Relaxed structures from a DFT study of interstitial Li at the coherent twin boundary on (111) in GaAs (F-43m); a rotation twin

They can include metastable forms, forms that only their symmetry keeps from distorting, and reference structures, such as a clean host or a free molecule. Many lattices were held, and may come from another functional. Learned potentials proposed many of the starting structures, and made any amorphous part.

A periodic cell with the fault and a point defect at one site (120 As, 120 Ga and 1 Li atoms, charge +1), relaxed in r2SCAN:
241
Lattice="12.0318 -6.9465 0 0 13.8931 0 0 0 32.7749" pbc="T T T"
As 10.028 -3.483 2.439
As 4.014 -0.01 2.439
As 8.026 -0.011 2.438
As 2.008 3.463 2.438
As 6.019 3.464 2.438
As 10.029 3.463 2.43
As 0.002 6.937 2.438
As 4.013 6.937 2.438
As 8.022 6.935 2.438
As 2.008 10.413 2.438
As 6.019 10.409 2.43
As 0.002 13.883 2.438
Ga 6.02 -1.17 3.244
Ga 0.002 2.306 3.248
Ga 4.014 2.305 3.247
Ga 8.026 2.306 3.244
Ga 2.008 5.78 3.247
Ga 10.028 5.776 3.244
Ga 0.001 9.255 3.244
Ga 4.015 9.255 3.244
Ga 8.021 9.252 3.244
Ga 10.031 -1.168 3.253
Ga 6.016 5.779 3.253
Ga 2.008 12.729 3.253
As 6.019 -1.171 5.703
As 10.029 -1.166 5.715
As 0.001 2.307 5.71
As 4.012 2.308 5.71
As 8.029 2.31 5.703
As 12.028 2.313 5.702
As 2.006 5.782 5.71
As 6.015 5.78 5.714
As 10.027 5.775 5.702
As 4.016 9.259 5.703
As 8.015 9.256 5.702
As 2.006 12.73 5.715
Ga 8.023 -2.325 6.529
Ga 6.025 1.147 6.501
Ga 2.007 1.154 6.527
Ga 10.03 1.151 6.53
Ga 0.004 4.622 6.525
Ga 4.009 4.622 6.526
Ga 8.022 4.622 6.529
Ga 2.006 8.106 6.501
Ga 6.014 8.096 6.529
Ga 10.02 8.093 6.5
Ga 0.001 11.572 6.53
Ga 4.013 11.573 6.529
As 4.01 -2.311 9.003
As 8.027 -2.326 9.003
As 6.079 1.116 8.978
As 2.002 1.158 9.012
As 10.034 1.15 9.003
As 0.002 4.624 9.01
As 4.004 4.623 9.011
As 8.012 4.62 9.003
As 12.029 4.636 9.003
As 6.005 8.096 9.002
As 9.957 8.061 8.976
As 2.004 8.174 8.977
Ga 11.917 -4.699 9.786
Ga 6.021 -1.186 9.839
Ga 10.02 -1.159 9.841
Ga 4.116 2.249 9.788
Ga 8.043 2.316 9.839
Ga 12.014 2.329 9.84
Ga 6.018 5.787 9.84
Ga 10.017 5.76 9.839
Ga 2.003 5.908 9.787
Ga 4.026 9.276 9.839
Ga 7.994 9.263 9.84
Ga 2.003 12.726 9.841
Li 1.995 3.463 10.651
As 6.013 -1.16 12.288
As 10.018 -1.155 12.288
As -0.001 2.315 12.282
As 4.004 2.315 12.283
As 8.018 2.314 12.288
As 12.03 2.312 12.288
As 2.003 5.782 12.281
As 6.021 5.79 12.287
As 10.026 5.787 12.288
As 4.009 9.258 12.288
As 8.019 9.26 12.288
As 2.003 12.725 12.288
Ga 10.017 -3.465 13.108
Ga 4.003 -0.013 13.109
Ga 8.013 0.001 13.114
Ga 12.018 -0.002 13.109
Ga 6.019 3.481 13.109
Ga 10.024 3.47 13.114
Ga 4.021 6.944 13.108
Ga 8.025 6.947 13.113
Ga 2.004 10.41 13.114
Ga 6.013 10.417 13.114
Ga 0.004 13.881 13.109
Ga 2.002 3.471 13.241
As 10.023 -3.477 15.559
As 4.012 -0.002 15.56
As 8.019 -0.001 15.563
As 2.004 3.472 15.645
As 6.016 3.469 15.559
As 10.025 3.472 15.563
As 0 6.948 15.56
As 4.008 6.948 15.559
As 8.02 6.945 15.562
As 12.027 6.945 15.56
As 2.004 10.418 15.563
As 6.015 10.419 15.563
Ga 8.018 -2.316 16.384
Ga 12.006 -2.303 16.401
Ga 2.004 1.129 16.401
Ga 6.016 1.155 16.386
Ga 10.023 1.158 16.383
Ga 4.033 4.644 16.401
Ga 8.021 4.63 16.383
Ga 12.03 4.628 16.383
Ga 2.004 8.105 16.386
Ga 6.015 8.104 16.383
Ga 10.023 8.102 16.386
Ga 4.009 11.574 16.383
As 4.01 -2.316 18.834
As 8.02 -2.316 18.834
As 12.027 -2.314 18.847
As 2.005 1.152 18.846
As 6.016 1.157 18.836
As 10.026 1.157 18.834
As 4.014 4.633 18.846
As 8.02 4.63 18.834
As 2.005 8.105 18.836
As 6.015 8.103 18.834
As 10.025 8.104 18.835
As -0.001 11.577 18.834
Ga 8.019 -4.631 19.654
Ga 12.028 -4.634 19.658
Ga 6.014 -1.159 19.654
Ga 10.02 -1.155 19.66
Ga 4.012 2.314 19.657
Ga 8.021 2.315 19.654
Ga 12.03 2.315 19.654
Ga 2.004 5.791 19.657
Ga 6.02 5.791 19.66
Ga 10.025 5.788 19.654
Ga 4.011 9.262 19.654
Ga 2.004 12.729 19.66
As 8.021 -4.632 22.105
As 6.016 -1.159 22.105
As 10.025 -1.157 22.109
As 0 2.314 22.107
As 4.011 2.315 22.107
As 8.021 2.315 22.105
As 2.005 5.788 22.107
As 6.018 5.788 22.108
As 10.027 5.788 22.105
As 0 9.261 22.105
As 4.011 9.261 22.105
As 2.005 12.732 22.109
Ga 10.026 -3.475 22.928
Ga 4.011 -0.002 22.928
Ga 8.02 -0.001 22.93
Ga 2.005 3.472 22.929
Ga 6.016 3.472 22.931
Ga 10.026 3.472 22.928
Ga 0 6.946 22.931
Ga 4.011 6.946 22.928
Ga 8.022 6.946 22.929
Ga 2.005 10.417 22.929
Ga 6.016 10.418 22.931
Ga -0.001 13.891 22.932
As 10.027 -3.476 25.395
As 4.012 -0.003 25.395
As 8.021 -0.003 25.396
As 2.006 3.47 25.396
As 6.017 3.47 25.397
As 10.027 3.47 25.395
As 0.001 6.944 25.397
As 4.011 6.944 25.395
As 8.022 6.944 25.396
As 2.006 10.416 25.396
As 6.017 10.416 25.397
As 0 13.89 25.397
Ga 6.017 -1.161 26.215
Ga 10.027 -1.161 26.214
Ga 0.001 2.312 26.215
Ga 4.011 2.312 26.214
Ga 8.022 2.313 26.214
Ga 2.007 5.786 26.214
Ga 6.017 5.786 26.213
Ga 10.027 5.786 26.215
Ga 0.001 9.259 26.215
Ga 4.011 9.259 26.214
Ga 8.023 9.259 26.215
Ga 2.007 12.732 26.214
As 6.018 -1.165 28.668
As 10.029 -1.164 28.667
As 0.002 2.309 28.669
As 4.013 2.31 28.668
As 8.023 2.31 28.668
As 2.007 5.783 28.668
As 6.017 5.782 28.667
As 10.029 5.783 28.668
As 0.002 9.256 28.668
As 4.013 9.256 28.668
As 8.023 9.256 28.668
As 2.007 12.73 28.667
Ga 8.025 -2.321 29.482
Ga 2.009 1.152 29.482
Ga 6.019 1.15 29.482
Ga 10.028 1.152 29.481
Ga 0.002 4.624 29.482
Ga 4.012 4.625 29.482
Ga 8.024 4.625 29.481
Ga 2.008 8.099 29.483
Ga 6.018 8.097 29.481
Ga 10.028 8.098 29.483
Ga 0.003 11.571 29.482
Ga 4.012 11.572 29.481
As 8.025 -2.323 31.939
As 6.02 1.15 31.941
As 10.03 1.149 31.938
As 2.009 1.15 31.94
As 0.003 4.623 31.94
As 4.013 4.623 31.939
As 8.023 4.624 31.938
As 2.009 8.098 31.941
As 6.018 8.096 31.938
As 10.029 8.097 31.941
As 0.003 11.571 31.939
As 4.014 11.571 31.939
Ga 10.029 3.465 32.747
Ga 6.019 10.412 32.748
Ga 10.03 -3.481 32.754
Ga 4.014 -0.008 32.754
Ga 8.026 -0.008 32.753
Ga 2.009 3.466 32.753
Ga 6.019 3.466 32.752
Ga 0.004 6.939 32.753
Ga 4.014 6.938 32.753
Ga 8.023 6.938 32.753
Ga 2.009 10.414 32.754
Ga 0.003 13.886 32.753

A periodic cell with the fault and a point defect at one site (120 As, 120 Ga and 1 Li atoms, charge +1), relaxed in r2SCAN:
241
Lattice="12.0318 -6.9465 0 0 13.8931 0 0 0 32.7749" pbc="T T T"
As 6.017 -3.473 2.44
As 10.026 -3.471 2.439
As 0 0.001 2.44
As 4.012 0 2.44
As 8.022 0.002 2.439
As 2.006 3.475 2.44
As 6.018 3.475 2.439
As 10.027 3.474 2.439
As 0 6.948 2.439
As 4.011 6.948 2.44
As 8.022 6.948 2.439
As 2.006 10.419 2.439
Ga 2.006 -1.158 3.247
Ga 0 2.318 3.247
Ga 4.013 2.317 3.246
Ga 8.022 -4.63 3.252
Ga 6.018 -1.157 3.251
Ga 10.027 -1.155 3.252
Ga 8.023 2.317 3.252
Ga 2.006 5.791 3.251
Ga 6.017 5.791 3.252
Ga 10.027 5.79 3.25
Ga 0 9.263 3.252
Ga 4.012 9.263 3.252
As 8.021 -4.63 5.711
As 12.024 -4.626 5.709
As 6.02 -1.159 5.709
As 10.026 -1.156 5.711
As 4.021 2.321 5.709
As 8.024 2.317 5.71
As 2.007 5.793 5.709
As 6.019 5.79 5.711
As 10.025 5.788 5.709
As 0.001 9.261 5.71
As 4.012 9.261 5.71
As 2.006 12.725 5.709
Ga 4.019 -2.318 6.527
Ga 8.025 -2.316 6.532
Ga 2.007 1.158 6.468
Ga 6.024 1.154 6.527
Ga 10.028 1.158 6.532
Ga 0.002 4.638 6.527
Ga 4.012 4.639 6.527
Ga 8.022 4.631 6.532
Ga 12.027 4.628 6.526
Ga 2.007 8.107 6.531
Ga 6.018 8.105 6.532
Ga 10.022 8.101 6.526
As 8.022 -2.316 9.005
As 12.031 -2.301 9.002
As 2.007 1.158 8.97
As 6.031 1.152 9.002
As 10.028 1.158 9.006
As 4.014 4.646 9.002
As 8.024 4.632 9.005
As 12.021 4.621 9.001
As 2.007 8.102 9.005
As 6.018 8.104 9.005
As 10.014 8.098 9.001
As 4.024 11.567 9.001
Ga 8.016 -4.627 9.828
Ga 11.993 -4.609 9.8
Ga 6.02 -1.16 9.83
Ga 10.02 -1.155 9.828
Ga 4.052 2.338 9.802
Ga 8.029 2.32 9.827
Ga 2.006 5.791 9.83
Ga 6.025 5.792 9.827
Ga 10.026 5.787 9.829
Ga 0.002 9.253 9.828
Ga 4.011 9.253 9.827
Ga 2.007 12.689 9.799
Li 2.006 1.156 11.478
As 11.996 -4.61 12.302
As 6.031 -1.168 12.284
As 10.028 -1.149 12.283
As 4.049 2.336 12.303
As 8.03 2.31 12.282
As 12.025 2.309 12.283
As 2.006 5.805 12.284
As 6.017 5.797 12.282
As 10.015 5.78 12.283
As 4.02 9.257 12.283
As 8.014 9.256 12.283
As 2.007 12.691 12.302
Ga 9.972 -3.443 13.136
Ga 4.052 -0.025 13.143
Ga 8.025 0.001 13.119
Ga 12.029 -0.001 13.121
Ga 2.006 3.518 13.143
Ga 6.072 3.504 13.135
Ga 10.028 3.469 13.119
Ga 4.015 6.946 13.119
Ga 8.02 6.946 13.119
Ga 11.994 6.923 13.143
Ga 2.006 10.354 13.135
Ga 6.016 10.415 13.12
As 10.027 -3.475 15.578
As 4.014 -0.003 15.582
As 8.024 -0.002 15.568
As 2.006 3.475 15.582
As 6.017 3.472 15.577
As 10.025 3.47 15.568
As 0 6.948 15.57
As 4.012 6.948 15.568
As 8.019 6.944 15.568
As 12.03 6.944 15.582
As 2.006 10.418 15.577
As 6.019 10.417 15.569
Ga 8.018 -2.315 16.395
Ga 12.029 -2.31 16.396
Ga 2.006 1.157 16.394
Ga 6.024 1.155 16.395
Ga 10.026 1.156 16.393
Ga 4.014 4.638 16.395
Ga 8.024 4.631 16.394
Ga 12.026 4.623 16.394
Ga 2.006 8.099 16.395
Ga 6.016 8.103 16.393
Ga 10.019 8.101 16.395
Ga 4.016 11.57 16.395
As 8.021 -2.316 18.842
As 2.005 1.157 18.842
As 6.017 1.157 18.843
As 10.026 1.157 18.841
As -0.001 4.63 18.843
As 4.011 4.631 18.843
As 8.021 4.63 18.842
As 2.005 8.103 18.843
As 6.016 8.103 18.842
As 10.025 8.103 18.842
As -0.001 11.575 18.842
As 4.01 11.575 18.843
Ga 12.03 -4.632 19.66
Ga 6.015 -1.159 19.661
Ga 10.025 -1.158 19.661
Ga 4.011 2.315 19.66
Ga 8.021 2.315 19.662
Ga 12.03 2.313 19.661
Ga 2.004 5.788 19.661
Ga 6.016 5.788 19.662
Ga 10.026 5.787 19.661
Ga 4.011 9.259 19.662
Ga 8.019 9.261 19.661
Ga 2.004 12.733 19.66
As 8.019 -4.63 22.11
As 12.031 -4.632 22.109
As 2.004 -1.158 22.109
As 6.014 -1.158 22.11
As 10.025 -1.157 22.11
As 4.009 2.316 22.109
As 8.019 2.316 22.11
As 12.03 2.315 22.11
As 2.004 5.789 22.11
As 6.015 5.789 22.11
As 10.025 5.789 22.11
As 4.01 9.262 22.11
Ga 6.014 -3.473 22.935
Ga 10.025 -3.473 22.932
Ga 4.009 0 22.932
Ga 8.019 0 22.933
Ga 12.03 0 22.935
Ga 2.003 3.473 22.932
Ga 6.014 3.474 22.935
Ga 10.025 3.473 22.933
Ga 4.009 6.946 22.933
Ga 8.02 6.947 22.933
Ga 12.03 6.946 22.935
Ga 2.004 10.419 22.932
As 6.015 -3.472 25.4
As 10.025 -3.472 25.399
As -0.001 0.001 25.4
As 4.009 0.001 25.398
As 8.02 0.001 25.399
As 2.004 3.474 25.399
As 6.014 3.474 25.4
As 10.025 3.474 25.399
As -0.001 6.948 25.4
As 4.009 6.948 25.399
As 8.02 6.947 25.399
As 2.004 10.42 25.399
Ga 8.021 -4.63 26.218
Ga 2.005 -1.157 26.217
Ga 6.015 -1.156 26.218
Ga 10.026 -1.157 26.218
Ga -0.001 2.316 26.218
Ga 4.01 2.317 26.218
Ga 8.02 2.317 26.217
Ga 2.004 5.79 26.218
Ga 6.015 5.79 26.218
Ga 10.026 5.79 26.218
Ga -0.001 9.263 26.218
Ga 4.01 9.264 26.218
As 8.02 -4.629 28.671
As 2.004 -1.156 28.67
As 6.015 -1.157 28.671
As 10.026 -1.156 28.671
As -0.001 2.316 28.671
As 4.01 2.318 28.671
As 8.02 2.318 28.671
As 2.004 5.791 28.671
As 6.015 5.79 28.671
As 10.026 5.791 28.671
As -0.001 9.263 28.671
As 4.01 9.264 28.671
Ga 10.025 -5.787 29.485
Ga 4.009 -2.313 29.485
Ga 8.021 -2.313 29.485
Ga 2.005 1.16 29.485
Ga 6.015 1.159 29.485
Ga 10.025 1.16 29.485
Ga 0 4.632 29.485
Ga 4.009 4.633 29.485
Ga 8.021 4.633 29.485
Ga 2.005 8.107 29.485
Ga 6.015 8.105 29.485
Ga 0 11.579 29.485
As 10.026 -5.786 31.942
As 4.01 -2.313 31.942
As 8.021 -2.313 31.942
As 2.005 1.16 31.942
As 6.016 1.16 31.943
As 10.026 1.16 31.942
As 0 4.633 31.942
As 4.01 4.634 31.943
As 8.021 4.633 31.942
As 2.005 8.106 31.942
As 6.016 8.107 31.942
As 0 11.58 31.942
Ga 6.016 -3.471 32.756
Ga 10.026 -3.471 32.756
Ga 0 0.002 32.755
Ga 4.011 0.003 32.756
Ga 8.022 0.003 32.756
Ga 2.005 3.476 32.756
Ga 6.016 3.476 32.755
Ga 10.027 3.476 32.755
Ga 0 6.949 32.755
Ga 4.011 6.949 32.756
Ga 8.021 6.949 32.756
Ga 2.006 10.422 32.755
